Relaxed surfaces of Mo2B2O9 (Pm)

Miller indices refer to the conventional cell with roughly a = 3.9 Å, b = 20.4 Å, c = 4.2 Å, beta = 90.1°. A slab's termination, or an adsorbate's site, needn't be the most stable one. Unless it was free, the lattice is the bulk crystal's, which may come from another functional.

A (100) slab (12 B, 12 Mo and 54 O atoms), relaxed in r2SCAN with the first 26 atoms held:
78
Lattice="4.2093 0 0 0 20.297 0 0 0 28.8341" pbc="T T F"
Mo 2.09 6.535 12.885
Mo 2.09 13.762 12.885
O 3.788 6.566 13.002
O 3.788 13.731 13.002
O 1.709 4.709 13.174
O 1.682 8.34 13.191
O 1.682 11.957 13.191
O 1.709 15.588 13.174
O 3.778 10.149 13.37
Mo 1.267 10.149 13.494
O 3.906 0 13.804
B 1.201 3.759 14.01
B 1.201 16.538 14.01
O 4.07 3.753 14.249
O 4.07 16.544 14.249
O 1.966 2.777 14.576
O 1.966 17.52 14.576
B 3.306 2.771 14.815
B 3.306 17.526 14.815
O 1.794 6.515 15.03
O 1.794 13.782 15.03
O 1.537 10.149 15.218
O 3.814 1.822 15.652
O 3.814 18.475 15.652
O 1.673 0 15.849
Mo 4.185 0 15.948
O 1.947 6.487 7.199
O 1.947 13.81 7.199
Mo 2.131 6.604 8.855
Mo 2.131 13.693 8.855
O 1.741 8.517 9.006
O 1.741 11.78 9.006
O 3.838 6.67 9.078
O 3.838 13.627 9.078
O 1.748 4.779 9.281
O 1.748 15.518 9.281
O 3.813 10.149 9.618
Mo 1.306 10.149 9.705
B 1.248 3.837 10.083
B 1.248 16.46 10.083
O 4.11 3.781 10.339
O 4.11 16.516 10.339
O 1.997 2.809 10.631
O 1.997 17.488 10.631
B 3.339 2.758 10.751
B 3.339 17.539 10.751
O 1.824 6.591 11.174
O 1.824 13.706 11.174
O 3.861 1.588 11.299
O 3.861 18.709 11.299
O 1.653 10.149 11.403
Mo 0.055 0 12.112
O 1.755 0 12.058
Mo 2.146 6.627 16.718
Mo 2.146 13.67 16.718
O 3.846 6.65 16.787
O 3.846 13.647 16.787
O 1.697 8.274 17.324
O 3.757 10.149 17.287
O 1.697 12.023 17.324
Mo 1.252 10.149 17.516
O 3.896 0 17.636
O 1.73 5.109 17.663
O 1.73 15.188 17.663
O 4.074 3.842 18.247
B 1.208 3.917 18.161
B 1.208 16.38 18.161
O 4.074 16.455 18.247
O 1.979 2.883 18.548
O 1.979 17.414 18.548
B 3.328 2.807 18.792
B 3.328 17.49 18.792
O 1.422 10.149 19.179
O 3.827 1.84 19.558
O 3.827 18.457 19.558
O 1.702 0 19.737
Mo 4.202 0 19.948
O 4 0 21.607

A (010) slab (8 B, 8 Mo and 36 O atoms), relaxed in r2SCAN with the first 30 atoms held:
52
Lattice="3.8699 0 0 -0.0405 8.4186 0 0 0 34.877" pbc="T T F"
O 0.662 1.731 12.73
O 0.641 5.941 12.73
B 1.5 1.227 13.679
O 1.725 4.097 13.686
B 1.48 5.436 13.679
O 1.705 8.306 13.686
O 2.062 1.994 14.661
B 2.295 3.335 14.668
O 2.042 6.203 14.661
B 2.274 7.545 14.668
O 3.129 3.848 15.617
O 3.109 8.057 15.617
Mo 3.444 0.01 17.439
O 3.336 1.708 17.439
O 1.281 3.931 17.439
Mo 3.424 4.22 17.439
O 3.316 5.917 17.439
O 1.261 8.14 17.439
O 3.129 3.848 19.26
O 3.109 8.057 19.26
O 2.062 1.994 20.216
B 2.295 3.335 20.209
O 2.042 6.203 20.216
B 2.274 7.545 20.209
B 1.5 1.227 21.198
O 1.725 4.097 21.191
B 1.48 5.436 21.198
O 1.705 8.306 21.191
O 0.662 1.731 22.148
O 0.641 5.941 22.148
O 2.648 5.399 5.281
Mo 2.635 6.288 6.697
O 0.727 6.876 6.736
O 2.644 5.126 7.91
O 0.615 0.887 9.737
O 0.557 6.7 9.823
O 0.662 3.772 10.107
Mo 0.407 2.083 10.883
Mo 0.378 5.447 10.91
O 2.54 2.209 11.053
O 2.512 5.285 11.092
O 2.532 1.076 23.785
O 2.52 6.418 23.824
Mo 0.399 1.237 23.967
Mo 0.387 6.292 23.994
O 0.642 7.981 24.77
O 0.577 2.491 25.054
O 0.595 5.096 25.14
O 2.664 0.917 26.967
O 0.747 2.666 28.141
Mo 2.655 2.078 28.18
O 2.669 1.19 29.596

A (110) slab (12 B, 12 Mo and 54 O atoms), relaxed in r2SCAN with the first 27 atoms held:
78
Lattice="4.2093 0 0 0.0186 20.6626 0 0 0 27.3617" pbc="T T F"
O 1.575 10.186 11.956
B 1.238 16.688 11.967
O 4.107 16.65 12.203
O 1.832 13.79 12.452
O 3.944 20.419 12.469
O 1.728 4.5 12.732
O 2.003 17.546 12.707
Mo 2.109 6.348 12.79
O 3.807 6.356 12.911
B 3.343 17.508 12.943
B 1.22 3.411 13.375
O 1.701 8.064 13.429
O 4.089 3.359 13.609
O 1.984 2.34 13.747
O 3.797 9.807 13.943
O 3.852 18.283 13.943
B 3.324 2.289 13.981
Mo 1.286 9.784 14.065
O 1.701 11.617 14.106
Mo 2.109 13.447 14.144
O 3.807 13.395 14.253
O 1.71 20.036 14.477
O 3.833 1.2 14.625
Mo 4.222 20.018 14.575
O 1.728 15.187 14.77
O 1.813 5.927 14.893
B 1.22 15.963 15.769
O 1.87 7.151 7.353
O 1.822 5.021 9.049
Mo 2.148 6.888 8.986
O 1.909 14.901 9.014
O 3.856 6.971 9.148
O 2.217 17.428 9.134
O 0.11 16.478 9.216
O 1.763 8.871 9.416
B 3.53 17.544 9.412
B 1.325 3.866 9.524
B 1.47 16.278 9.456
O 4.183 3.724 9.69
B 3.418 2.618 9.826
O 2.072 2.741 9.793
O 1.792 12.225 9.912
O 3.97 18.781 9.936
O 3.921 1.334 9.968
O 3.834 10.476 10.104
Mo 1.327 10.371 10.273
Mo 2.18 13.911 10.52
O 3.872 13.854 10.627
O 1.814 20.389 10.739
Mo 0.113 20.383 10.779
O 1.741 15.907 10.962
O 1.799 6.707 11.094
O 1.536 9.447 15.732
O 4.088 15.941 15.965
O 1.758 13.105 16.064
O 3.938 19.701 16.221
O 1.989 16.785 16.523
Mo 2.174 5.7 16.59
O 3.875 5.688 16.631
B 3.337 16.779 16.774
O 1.753 4.026 17.224
B 1.233 2.77 17.526
O 1.751 7.158 17.53
O 4.098 2.674 17.6
O 2.002 1.683 17.724
O 3.889 12.353 17.653
Mo 2.176 12.502 17.738
O 3.841 17.533 17.76
B 3.352 1.554 17.943
O 3.797 8.926 17.972
Mo 1.29 8.945 18.274
O 1.712 10.734 18.285
O 1.731 19.277 18.326
O 3.846 0.448 18.492
Mo 0.021 19.225 18.545
O 1.889 13.685 18.894
O 1.422 8.54 19.886
O 4.042 18.902 20.171

A (120) slab (12 B, 12 Mo and 54 O atoms), relaxed in r2SCAN with the first 29 atoms held:
78
Lattice="4.2093 0 0 0.0373 21.7226 0 0 0 26.9269" pbc="T T F"
Mo 2.146 15.481 11.484
O 3.844 15.41 11.583
O 1.747 5.54 12.145
O 3.889 20.278 12.133
O 1.593 11.274 12.376
O 1.765 17.084 12.405
Mo 2.128 7.349 12.525
B 1.238 4.355 12.587
O 3.825 7.336 12.645
O 2.003 3.236 12.766
O 4.107 4.263 12.808
O 1.71 0.187 12.966
B 3.343 3.145 12.987
Mo 0.012 0.152 13.059
O 3.852 1.96 13.431
O 1.72 8.927 13.454
O 1.85 14.735 13.495
B 1.257 17.674 13.524
O 4.126 17.595 13.75
O 3.815 10.553 14.266
Mo 1.304 10.509 14.381
O 2.021 18.389 14.403
O 1.832 6.567 14.522
B 3.361 18.31 14.629
O 1.72 12.307 14.743
O 3.962 21.26 14.671
Mo 2.128 14.102 15.1
O 3.825 14.032 15.199
O 3.87 18.899 15.749
O 1.935 9.439 7.279
O 3.992 0.381 8.335
O 1.781 7.028 8.476
B 1.264 5.793 8.771
Mo 2.136 8.81 8.815
O 2.024 4.68 8.909
O 4.125 5.688 8.879
B 3.379 4.537 8.989
O 3.845 8.866 9.064
O 3.902 3.316 9.177
Mo 0.095 1.502 9.555
O 1.81 1.592 9.63
O 1.719 10.666 9.647
O 1.87 16.756 10.155
B 1.453 18.087 10.618
O 3.811 12.067 10.717
O 1.754 13.835 10.749
O 0.118 18.306 10.688
Mo 1.307 11.927 10.814
O 2.232 19.18 10.841
O 1.85 8.036 10.945
O 3.891 0.871 11.216
B 3.54 19.307 11.224
O 1.898 15.923 15.925
O 1.555 9.883 15.981
Mo 2.165 6.056 16.146
O 3.868 5.999 16.209
O 1.748 4.255 16.515
Mo 0.074 20.511 16.624
O 1.761 20.598 16.55
B 1.239 3.02 16.733
O 4.097 2.863 16.802
O 1.99 1.886 16.906
B 1.513 16.769 16.917
B 3.335 1.752 16.968
O 1.703 13.614 16.958
O 3.844 0.493 17.234
O 1.742 7.356 17.271
O 0.201 16.855 17.333
O 2.288 17.731 17.549
B 3.623 17.932 17.582
O 3.777 9.09 17.952
O 4.045 19.28 17.994
Mo 1.274 9.083 18.222
O 3.836 12.55 18.37
Mo 2.124 12.679 18.473
O 1.665 10.835 18.615
O 1.44 8.38 19.731
O 1.829 13.583 19.86
